Relaxed point defects in Cd4ZnO5 (R3m)

Each is one defect in a periodic cell, named by the atoms that it adds and removes. Nearby atoms may have rearranged, and its site needn't be the most stable one. Unless it was free, the lattice is the bulk crystal's, which may come from another functional.

Na in place of one Cd atom (Cd75NaO95Zn19, charge -1), relaxed in r2SCAN:
190
Lattice="-13.9554 -6.0429 0 -12.211 9.0643 0 -6.9777 2.0143 -14.5494" pbc="T T T"
Cd -22.701 -1.011 -14.523
Cd -19.196 -1.007 -14.529
Cd -15.696 -0.994 -14.52
Cd -27.911 2.001 -14.526
Cd -24.434 1.999 -14.522
Cd -20.94 2.011 -14.532
Cd -17.439 2.021 -14.525
Cd -13.96 2.025 -14.514
Cd -10.479 2.016 -14.528
Cd -6.98 2.009 -14.531
Cd -29.655 5.034 -14.53
Cd -26.168 5.039 -14.53
Cd -22.681 5.032 -14.531
Cd -19.18 5.033 -14.523
Cd -15.697 5.027 -14.515
Cd -12.232 5.024 -14.511
Cd -17.437 8.041 -14.524
Cd -24.428 8.069 -14.525
Cd -20.931 8.053 -14.532
O -19.198 -1.012 -12.352
O -27.907 2.035 -12.353
O -20.951 2.001 -12.354
O -17.461 2.004 -12.352
O -13.951 1.985 -12.379
O -10.444 2.001 -12.354
O -6.965 2.004 -12.354
O -29.65 5.046 -12.353
O -22.674 5.033 -12.352
O -15.722 5.047 -12.38
O -12.185 5.049 -12.377
O -26.163 5.058 -12.352
O -20.91 8.044 -12.353
O -22.68 -1.023 -12.348
O -15.709 -0.995 -12.345
O -12.191 -1.002 -12.349
O -24.435 2.026 -12.347
O -19.187 5.015 -12.347
O -17.425 8.057 -12.349
Na -13.955 4.027 -11.551
Cd -20.941 -2.025 -11.507
Cd -17.445 -2.004 -11.507
Cd -13.952 -1.985 -11.514
Cd -26.185 0.967 -11.513
Cd -22.703 0.993 -11.514
Cd -19.197 1.005 -11.507
Cd -15.673 1.049 -11.512
Cd -12.231 1.042 -11.515
Cd -8.712 0.997 -11.507
Cd -27.903 4.038 -11.507
Cd -24.426 4.034 -11.508
Cd -20.931 4.016 -11.509
Cd -17.397 4.03 -11.511
Cd -10.51 4.027 -11.513
Cd -19.161 7.032 -11.514
Cd -15.672 7.007 -11.514
Cd -22.665 7.052 -11.511
Cd -17.429 10.064 -11.507
O -20.931 -2.015 -9.306
O -17.444 -2.014 -9.305
O -13.955 -2.014 -9.309
O -26.164 1.013 -9.306
O -22.678 1.006 -9.31
O -19.189 1.004 -9.306
O -15.698 1.006 -9.304
O -12.205 1 -9.307
O -8.717 1.005 -9.306
O -5.229 1.006 -9.305
O -27.909 4.03 -9.305
O -24.421 4.033 -9.306
O -20.935 4.023 -9.306
O -17.448 4.025 -9.305
O -13.954 4.027 -9.292
O -10.464 4.026 -9.306
O -22.672 7.047 -9.308
O -19.186 7.047 -9.309
O -15.699 7.05 -9.307
Zn -19.188 -3.022 -8.788
Zn -15.7 -3.022 -8.787
Zn -24.431 -0.006 -8.792
Zn -20.934 0.001 -8.788
Zn -17.433 0.008 -8.789
Zn -13.953 0.008 -8.789
Zn -10.47 0.004 -8.79
Zn -26.166 3.014 -8.788
Zn -22.681 3.018 -8.786
Zn -19.18 3.021 -8.789
Zn -15.645 3.047 -8.801
Zn -12.262 3.046 -8.804
Zn -8.732 3.025 -8.792
Zn -24.422 6.049 -8.786
Zn -20.928 6.038 -8.788
Zn -17.435 6.035 -8.792
Zn -13.954 5.982 -8.804
Zn -15.695 9.05 -8.79
Zn -19.186 9.061 -8.789
O -19.186 -3.021 -6.854
O -15.697 -3.02 -6.852
O -20.935 0.001 -6.853
O -17.446 -0.003 -6.852
O -13.954 0 -6.851
O -10.462 -0.009 -6.854
O -6.974 -0.005 -6.854
O -26.163 3.028 -6.85
O -19.195 3.017 -6.851
O -15.706 3.016 -6.853
O -12.203 3.013 -6.857
O -8.716 3.02 -6.856
O -24.42 6.046 -6.851
O -20.93 6.037 -6.853
O -17.441 6.04 -6.853
O -10.467 6.043 -6.854
O -13.952 6.051 -6.857
O -15.698 9.067 -6.853
O -22.68 3.021 -6.85
Cd -17.442 -4.029 -6.026
Cd -19.191 -1.007 -6.026
Cd -15.7 -1.004 -6.024
Cd -12.21 -1.003 -6.021
Cd -8.718 -1.012 -6.026
Cd -24.425 2.011 -6.023
Cd -20.936 2.013 -6.02
Cd -17.444 2.014 -6.029
Cd -13.954 2.02 -6.03
Cd -10.464 2.01 -6.036
Cd -6.975 2.011 -6.03
Cd -26.164 5.039 -6.021
Cd -22.677 5.036 -6.022
Cd -19.183 5.031 -6.026
Cd -15.691 5.032 -6.034
Cd -12.215 5.028 -6.037
Cd -8.725 5.033 -6.028
Cd -17.439 8.053 -6.027
Cd -13.953 8.056 -6.029
O -10.468 2.009 -3.856
O -6.977 2.013 -3.856
O -15.696 5.034 -3.85
O -12.211 5.032 -3.855
O -8.722 5.037 -3.852
O -17.441 8.053 -3.851
O -17.441 -4.031 -3.85
O -13.955 -4.029 -3.842
O -19.189 -1.005 -3.85
O -15.7 -1.009 -3.846
O -12.212 -1.009 -3.841
O -8.723 -1.013 -3.85
O -24.422 2.012 -3.843
O -20.935 2.015 -3.841
O -17.446 2.014 -3.846
O -13.957 2.011 -3.847
O -22.677 5.037 -3.843
O -19.187 5.032 -3.847
O -13.952 8.055 -3.847
Cd -15.701 -5.04 -3
Cd -17.447 -2.017 -3.003
Cd -13.958 -2.015 -2.997
Cd -10.466 -2.013 -2.995
Cd -22.678 1.003 -2.998
Cd -19.188 1.007 -2.999
Cd -15.702 1.005 -3.001
Cd -12.21 1.009 -3.001
Cd -8.721 1.006 -3.009
Cd -5.235 1.005 -3.008
Cd -24.421 4.027 -3.001
Cd -20.931 4.031 -2.998
Cd -17.44 4.029 -3.002
Cd -13.953 4.026 -3.002
Cd -10.466 4.023 -3.01
Cd -6.978 4.026 -3.006
Cd -19.187 7.049 -3.004
Cd -15.698 7.047 -3.002
Cd -12.211 7.042 -3.002
O -17.456 -2.02 -0.834
O -13.969 -2.022 -0.82
O -10.472 -2.014 -0.819
O -6.979 -2.014 -0.835
O -22.676 1.006 -0.822
O -19.192 1.01 -0.822
O -15.712 1.001 -0.823
O -12.216 1.003 -0.824
O -8.727 1.004 -0.843
O -5.235 1.002 -0.841
O -1.746 1.002 -0.823
O -24.423 4.027 -0.824
O -20.935 4.038 -0.82
O -17.444 4.035 -0.824
O -13.953 4.021 -0.824
O -10.47 4.024 -0.839
O -6.983 4.028 -0.84
O -15.696 7.047 -0.825
O -12.203 7.043 -0.824
